Relaxed crystal structures

Ho(OH)3 (P63/m), relaxed in r2SCAN:
{"group": "P6_3/m", "cell": {"a": 6.243, "c": 3.497}, "sites": [["Ho", "2c", "1/3", "2/3", 0.25], ["O", "6h", 0.3961, 0.0848, 0.25], ["H", "6h", 0.2769, 0.1395, 0.25]]}

LaHo3(OH)12 (P-6), relaxed in r2SCAN:
{"group": "P-6", "cell": {"a": 6.325, "c": 7.172}, "sites": [["La", "1c", "1/3", "2/3", 0], ["Ho", "1d", "1/3", "2/3", 0.5], ["Ho", "2i", "2/3", "1/3", 0.2544], ["O", "3j", 0.3997, 0.0964, 0], ["O", "3k", 0.4019, 0.0859, 0.5], ["O", "6l", 0.6102, 0.9219, 0.2645], ["H", "3j", 0.2786, 0.1459, 0], ["H", "3k", 0.2875, 0.1443, 0.5], ["H", "6l", 0.729, 0.8692, 0.2632]]}

Ho3Ac(OH)12 (P-6), relaxed in r2SCAN:
{"group": "P-6", "cell": {"a": 6.367, "c": 7.267}, "sites": [["Ac", "1c", "1/3", "2/3", 0], ["Ho", "1d", "1/3", "2/3", 0.5], ["Ho", "2i", "2/3", "1/3", 0.257], ["O", "3j", 0.401, 0.1034, 0], ["O", "3k", 0.4037, 0.0869, 0.5], ["O", "6l", 0.612, 0.9249, 0.2713], ["H", "3j", 0.2776, 0.1482, 0], ["H", "3k", 0.2927, 0.148, 0.5], ["H", "6l", 0.732, 0.8751, 0.2714]]}

Ho2Ac(OH)9 (P63/m), relaxed in r2SCAN:
{"group": "P6_3/m", "cell": {"a": 6.423, "c": 11.007}, "sites": [["Ac", "2c", "1/3", "2/3", 0.25], ["Ho", "4f", "1/3", "2/3", 0.5841], ["O", "6h", 0.403, 0.1046, 0.25], ["O", "12i", 0.392, 0.0751, 0.571], ["H", "6h", 0.2799, 0.1481, 0.25], ["H", "12i", 0.2774, 0.1303, 0.5715]]}

BaHo3(OH)10F·H2O (P1), relaxed in r2SCAN:
{"group": "P1", "cell": {"a": 5.973, "b": 7.344, "c": 7.404, "alpha": 97.83, "beta": 124.92, "gamma": 82.25}, "sites": [["Ba", "1a", 0.5919, 0.0161, 0.2936], ["Ho", "1a", 0.6699, 0.5133, 0.2762], ["Ho", "1a", 0.3333, 0.2308, 0.7057], ["Ho", "1a", 0.3933, 0.7159, 0.7123], ["O", "1a", 0.1449, 0.0602, 0.3767], ["O", "1a", 0.2596, 0.0018, 0.8448], ["O", "1a", 0.6546, -0.0449, 0.7469], ["H", "1a", 0.2233, -0.0642, 0.3737], ["H", "1a", 0.0719, 0.0024, 0.7975], ["H", "1a", 0.7921, -0.0164, 0.9011], ["F", "1a", 0.1375, 0.4556, 0.4336], ["O", "1a", 0.303, 0.5239, 0.8941], ["O", "1a", 0.649, 0.4365, 0.7566], ["H", "1a", 0.2011, 0.371, 0.2667], ["H", "1a", 0.1111, 0.5545, 0.8298], ["H", "1a", 0.7489, 0.4221, 0.9131], ["O", "1a", 0.8669, 0.3038, 0.5435], ["O", "1a", 0.926, 0.7354, 0.5445], ["O", "1a", 0.6979, 0.2575, 0.0789], ["O", "1a", 0.7261, 0.7166, 0.088], ["O", "1a", 0.2769, 0.3412, 0.1757], ["O", "1a", 0.3842, 0.7052, 0.371], ["H", "1a", 0.7972, 0.3467, 0.6369], ["H", "1a", 0.8565, 0.7849, 0.6334], ["H", "1a", 0.8708, 0.1828, 0.1657], ["H", "1a", 0.8928, 0.7748, 0.1488], ["H", "1a", 0.1279, 0.349, 0.0226], ["H", "1a", 0.224, 0.6372, 0.2729]]}

RaHo2Th(OH)12 (P-6), relaxed in r2SCAN:
{"group": "P-6", "cell": {"a": 6.462, "c": 7.535}, "sites": [["Ra", "1c", "1/3", "2/3", 0], ["Th", "1d", "1/3", "2/3", 0.5], ["Ho", "2i", "2/3", "1/3", 0.2531], ["O", "3j", 0.3999, 0.1195, 0], ["O", "3k", 0.4164, 0.0867, 0.5], ["O", "6l", 0.6281, 0.9404, 0.2818], ["H", "3j", 0.2839, 0.171, 0], ["H", "3k", 0.2975, 0.135, 0.5], ["H", "6l", 0.74, 0.8903, 0.2473]]}

Ho3Ac(OH)12 (Cm), relaxed in r2SCAN:
{"group": "Cm", "cell": {"a": 12.731, "b": 7.256, "c": 6.38, "beta": 119.75}, "sites": [["Ac", "2a", 0.1658, 0, 0.6682], ["Ho", "2a", 0.1684, 0.5, 0.6668], ["Ho", "4b", 0.3325, 0.2521, 0.3321], ["O", "2a", 0.1981, 0, 0.1007], ["O", "2a", 0.9524, 0, 0.3093], ["O", "2a", 0.3449, 0, 0.5935], ["H", "2a", 0.1373, 0, 0.1481], ["H", "2a", 0.9148, 0, 0.1357], ["H", "2a", 0.432, 0, 0.6884], ["O", "2a", 0.2025, 0.5, 0.0882], ["O", "2a", 0.9502, 0.5, 0.3], ["O", "2a", 0.3465, 0.5, 0.5985], ["H", "2a", 0.1469, 0.5, 0.1495], ["H", "2a", 0.9335, 0.5, 0.1357], ["H", "2a", 0.4282, 0.5, 0.7308], ["O", "4b", 0.3059, 0.2728, 0.9246], ["O", "4b", 0.0373, 0.275, 0.684], ["O", "4b", 0.1572, 0.2736, 0.39], ["H", "4b", 0.3661, 0.2581, 0.8765], ["H", "4b", 0.061, 0.2764, 0.8527], ["H", "4b", 0.0725, 0.2692, 0.2712]]}

Ho2Ac(OH)9 (P63/m), relaxed in HSE06:
{"group": "P6_3/m", "cell": {"a": 6.453, "c": 10.982}, "sites": [["Ac", "2c", "1/3", "2/3", 0.25], ["Ho", "4f", "1/3", "2/3", 0.5841], ["O", "6h", 0.4058, 0.1043, 0.25], ["O", "12i", 0.3936, 0.0764, 0.5712], ["H", "6h", 0.283, 0.1463, 0.25], ["H", "12i", 0.2799, 0.1309, 0.5711]]}
